Relaxed point defects in InGa3P4 (P-43m)

Each is one defect in a periodic cell, named by the atoms that it adds and removes. Nearby atoms may have rearranged, and its site needn't be the most stable one. Unless it was free, the lattice is the bulk crystal's, which may come from another functional.

Zn in place of one Ga atom (Ga17In6P24Zn, charge -1), relaxed in r2SCAN:
48
Lattice="-5.5665 -5.5665 5.5665 -5.5665 5.5665 5.5665 -5.5665 0 -11.133" pbc="T T T"
P -7.018 -1.441 -9.68
Ga -8.349 0.005 -8.32
P -9.69 -1.456 -7.006
P -7.016 1.45 -7.024
Ga -8.36 -2.813 -5.553
In -5.591 0.005 -5.58
Ga -8.342 2.752 -5.579
P -9.689 -4.117 -4.111
P -7.016 -1.451 -4.116
P -9.687 1.444 -4.116
Zn -11.137 -2.784 -2.788
Ga -5.574 -2.782 -2.782
Ga -8.362 -0.012 -2.763
Ga -2.784 0.006 -2.782
Ga -11.134 2.776 -2.784
P -9.681 -1.458 -1.455
P -7.011 1.454 -1.451
P -9.684 4.123 -1.452
P -7.018 -4.12 -1.448
P -4.122 -1.444 -1.446
P -12.579 1.446 -1.449
Ga -8.357 -2.761 -0.009
In -16.676 0.002 0.011
In -11.116 -0.02 -0.019
In -5.57 0.005 0.004
Ga -8.354 2.788 -0.004
P -9.683 -4.122 1.44
P -12.58 -1.456 1.44
P -4.119 1.448 1.449
P -9.693 1.452 1.445
P -7.014 4.123 1.447
P -7.014 -1.444 1.456
Ga -11.131 -2.782 2.772
Ga -5.572 -2.782 2.794
Ga -13.923 0.005 2.753
Ga -8.351 0.011 2.783
Ga -5.565 2.784 2.784
P -7.017 -4.122 4.129
P -9.688 -1.444 4.11
P -7.011 1.452 4.124
P -4.116 4.114 4.114
Ga -8.346 -2.762 5.574
In -11.132 0.004 5.561
In -5.584 -0.019 5.585
Ga -8.349 2.788 5.572
P -7.024 -1.457 7.019
P -9.691 1.453 7.019
Ga -8.338 -0.01 8.331

Zn in place of one Ga atom (Ga17In6P24Zn, charge +1), loosely relaxed in r2SCAN:
48
Lattice="-5.5665 -5.5665 5.5665 -5.5665 5.5665 5.5665 -5.5665 0 -11.133" pbc="T T T"
P -7.039 -1.418 -9.601
P -7.164 1.398 -6.902
In -5.488 0.054 -5.63
Ga -8.295 -2.707 -5.51
Ga -8.447 2.773 -5.5
In -11.208 -5.465 -5.448
P -6.862 -1.425 -4.174
P -9.747 1.419 -4.077
P -9.58 -3.691 -3.674
Ga -8.276 -0.039 -2.905
Zn -11.681 -2.778 -2.782
Ga -2.77 0.001 -2.784
Ga -5.579 2.777 -2.819
Ga -11.147 2.785 -2.74
P -9.533 -1.849 -1.853
P -4.094 -1.461 -1.476
P -7.01 1.403 -1.49
P -9.639 4.125 -1.477
P -15.288 -1.364 -1.352
P -12.605 1.435 -1.423
In -11.128 -0.168 -0.156
Ga -8.248 -2.872 -0.047
In -5.543 -0.001 -0.015
Ga -8.313 2.766 -0.041
P -9.65 1.349 1.32
P -9.646 -4.093 1.429
P -12.609 -1.451 1.42
P -7.018 -1.441 1.408
P -7.016 4.119 1.442
P -4.151 1.466 1.486
Ga -11.064 2.729 2.722
Ga -5.609 -2.773 2.783
Ga -8.342 -0.011 2.757
Ga -5.606 2.822 2.831
Ga -13.833 0.049 2.853
Ga -2.87 -0.011 2.853
P -9.708 -1.458 4.068
P -12.423 1.401 4.139
P -7.033 1.448 4.121
P -7.044 -4.072 4.153
P -4.167 -1.486 4.161
Ga -8.434 -2.756 5.561
In -11.052 -0.048 5.612
In -5.611 -0.013 5.581
Ga -8.337 2.804 5.571
P -7.187 -1.351 6.967
P -9.71 1.505 7.033
Ga -8.429 0.062 8.367

Zn in place of one Ga atom (Ga17In6P24Zn, atomic moments summing to 0.6 μB), relaxed in r2SCAN:
48
Lattice="-5.5665 -5.5665 5.5665 -5.5665 5.5665 5.5665 -5.5665 0 -11.133" pbc="T T T"
In -5.555 0 -11.112
Ga -8.36 -0.011 -8.326
P -7.033 1.451 -7.033
P -9.685 4.121 -7.009
Ga -8.357 -2.805 -5.556
In -5.578 0.004 -5.589
Ga -8.346 2.759 -5.577
In -11.141 -0.018 -5.544
P -9.673 -4.114 -4.1
P -7.016 -1.443 -4.124
P -9.687 1.452 -4.116
Zn -11.136 -2.802 -2.785
Ga -5.577 -2.782 -2.792
Ga -8.345 0.002 -2.777
Ga -2.785 -0.002 -2.782
Ga -11.134 2.78 -2.783
P -7.013 -4.122 -1.454
P -9.669 -1.44 -1.468
P -4.123 -1.447 -1.454
P -9.679 4.123 -1.454
P -12.581 1.454 -1.448
P -7.006 1.458 -1.45
Ga -8.351 -2.777 -0.019
In -11.126 -0.019 -0.024
In -5.566 0.001 0.002
Ga -8.347 2.786 -0.001
P -9.683 -4.114 1.437
P -12.572 -1.459 1.437
P -7.017 -1.443 1.449
P -9.686 1.453 1.445
P -1.456 -1.444 1.454
P -4.125 1.444 1.455
P -7.012 4.123 1.455
Ga -11.126 -2.785 2.776
Ga -5.577 -2.786 2.79
Ga -13.909 -0.012 2.757
Ga -8.351 -0.001 2.783
Ga -5.563 2.785 2.791
P -7.018 -4.113 4.132
P -4.13 -1.459 4.13
P -9.683 -1.445 4.118
P -7.016 1.453 4.124
Ga -8.351 -2.777 5.586
In -11.135 0 5.562
Ga -8.355 2.785 5.57
P -7.034 -1.439 7.035
P -9.697 1.456 7.017
Ga -8.356 0.003 8.345

One interstitial H atom (Ga12HIn4P16, net moment 1 μB), relaxed in r2SCAN with the lattice free:
33
Lattice="-5.5936 -5.579 -5.579 -5.579 -5.5936 5.579 -5.5645 5.5645 5.5645" pbc="T T T"
P -7.052 -7.022 -4.103
P -7.079 -4.142 -1.444
In -5.589 -5.581 -0.014
Ga -8.398 -2.786 -0.007
P -9.743 -9.734 1.437
P -7.04 -7.03 1.437
P -9.738 -4.116 1.435
P -7.034 -1.465 1.431
P -4.159 -4.142 1.476
Ga -11.263 -8.422 2.749
Ga -8.352 -5.511 2.749
Ga -11.175 -2.796 2.791
Ga -5.596 -2.786 2.795
Ga -8.371 -0.008 2.768
Ga -2.815 -0.005 2.795
H -8.711 -8.063 3.108
P -9.566 -7.208 3.963
P -12.613 -4.161 4.112
P -7.038 -4.116 4.135
P -9.706 -1.466 4.103
P -4.127 -1.474 4.126
P -7.025 1.424 4.126
In -11.137 -5.636 5.535
In -5.599 -5.605 5.565
Ga -13.95 -2.824 5.569
Ga -8.394 -2.796 5.572
In -5.575 -0.026 5.575
Ga -8.337 2.736 5.646
P -9.715 -4.161 7.01
P -7.065 -1.457 7.014
Ga -11.172 -2.824 8.347
Ga -8.384 -0.02 8.37
P -9.715 -1.488 9.682
